Relaxed structures: MgY3N

In MgY3N, every Y atom was replaced by La or Lu. Each began in the structure of MgY3N, and the atoms and the lattice relaxed within its symmetry.

MgY3N (Pm-3m), relaxed in PBEsol+SOC (VASP):
{"group": "Pm-3m", "cell": {"a": 4.821}, "sites": [["Mg", "1a", 0, 0, 0], ["N", "1b", 0.5, 0.5, 0.5], ["Y", "3c", 0, 0.5, 0.5]]}

MgY3N (Pm-3m), relaxed in TPSS (VASP):
{"group": "Pm-3m", "cell": {"a": 4.868}, "sites": [["Mg", "1a", 0, 0, 0], ["N", "1b", 0.5, 0.5, 0.5], ["Y", "3c", 0, 0.5, 0.5]]}

MgLa3N (Pm-3m), relaxed in PBEsol (our DFT code):
{"group": "Pm-3m", "cell": {"a": 5.1}, "sites": [["La", "3c", 0, 0.5, 0.5], ["Mg", "1a", 0, 0, 0], ["N", "1b", 0.5, 0.5, 0.5]]}

MgLa3N (Pm-3m), relaxed in PBEsol+SOC (VASP):
{"group": "Pm-3m", "cell": {"a": 5.097}, "sites": [["La", "3c", 0, 0.5, 0.5], ["Mg", "1a", 0, 0, 0], ["N", "1b", 0.5, 0.5, 0.5]]}

MgLa3N (Pm-3m), relaxed in TM (VASP):
{"group": "Pm-3m", "cell": {"a": 5.143}, "sites": [["La", "3c", 0, 0.5, 0.5], ["Mg", "1a", 0, 0, 0], ["N", "1b", 0.5, 0.5, 0.5]]}

MgLa3N (Pm-3m), relaxed in TPSS (VASP):
{"group": "Pm-3m", "cell": {"a": 5.154}, "sites": [["La", "3c", 0, 0.5, 0.5], ["Mg", "1a", 0, 0, 0], ["N", "1b", 0.5, 0.5, 0.5]]}

MgLa3N (Pm-3m), relaxed in HSE06 (our DFT code):
{"group": "Pm-3m", "cell": {"a": 5.182}, "sites": [["La", "3c", 0, 0.5, 0.5], ["Mg", "1a", 0, 0, 0], ["N", "1b", 0.5, 0.5, 0.5]]}

MgLu3N (Pm-3m), relaxed in r2SCAN (our DFT code):
{"group": "Pm-3m", "cell": {"a": 4.725}, "sites": [["Lu", "3c", 0, 0.5, 0.5], ["Mg", "1a", 0, 0, 0], ["N", "1b", 0.5, 0.5, 0.5]]}

MgLu3N (Pm-3m), relaxed in PBEsol+SOC (VASP):
{"group": "Pm-3m", "cell": {"a": 4.683}, "sites": [["Lu", "3c", 0, 0.5, 0.5], ["Mg", "1a", 0, 0, 0], ["N", "1b", 0.5, 0.5, 0.5]]}

MgLu3N (Pm-3m), relaxed in TM (VASP):
{"group": "Pm-3m", "cell": {"a": 4.723}, "sites": [["Lu", "3c", 0, 0.5, 0.5], ["Mg", "1a", 0, 0, 0], ["N", "1b", 0.5, 0.5, 0.5]]}

MgLu3N (Pm-3m), relaxed in TPSS (VASP):
{"group": "Pm-3m", "cell": {"a": 4.569}, "sites": [["Lu", "3c", 0, 0.5, 0.5], ["Mg", "1a", 0, 0, 0], ["N", "1b", 0.5, 0.5, 0.5]]}

MgLu3N (Pm-3m), relaxed in HSE06 (our DFT code):
{"group": "Pm-3m", "cell": {"a": 4.756}, "sites": [["Lu", "3c", 0, 0.5, 0.5], ["Mg", "1a", 0, 0, 0], ["N", "1b", 0.5, 0.5, 0.5]]}

MgLa3N (Pm-3m), held on the lattice of MgY3N, relaxed in r2SCAN (our DFT code):
{"group": "Pm-3m", "cell": {"a": 4.88}, "sites": [["La", "3c", 0, 0.5, 0.5], ["Mg", "1a", 0, 0, 0], ["N", "1b", 0.5, 0.5, 0.5]]}

MgLa3N (Pm-3m), held on the lattice of MgY3N, relaxed in PBEsol (our DFT code):
{"group": "Pm-3m", "cell": {"a": 4.823}, "sites": [["La", "3c", 0, 0.5, 0.5], ["Mg", "1a", 0, 0, 0], ["N", "1b", 0.5, 0.5, 0.5]]}

MgLa3N (Pm-3m), held on the lattice of MgY3N, relaxed in PBEsol+SOC (VASP):
{"group": "Pm-3m", "cell": {"a": 4.821}, "sites": [["La", "3c", 0, 0.5, 0.5], ["Mg", "1a", 0, 0, 0], ["N", "1b", 0.5, 0.5, 0.5]]}

MgLa3N (Pm-3m), held on the lattice of MgY3N, relaxed in TM (VASP):
{"group": "Pm-3m", "cell": {"a": 4.858}, "sites": [["La", "3c", 0, 0.5, 0.5], ["Mg", "1a", 0, 0, 0], ["N", "1b", 0.5, 0.5, 0.5]]}

MgLa3N (Pm-3m), held on the lattice of MgY3N, relaxed in TPSS (VASP):
{"group": "Pm-3m", "cell": {"a": 4.868}, "sites": [["La", "3c", 0, 0.5, 0.5], ["Mg", "1a", 0, 0, 0], ["N", "1b", 0.5, 0.5, 0.5]]}

MgLa3N (Pm-3m), held on the lattice of MgY3N, relaxed in HSE06 (our DFT code):
{"group": "Pm-3m", "cell": {"a": 4.88}, "sites": [["La", "3c", 0, 0.5, 0.5], ["Mg", "1a", 0, 0, 0], ["N", "1b", 0.5, 0.5, 0.5]]}
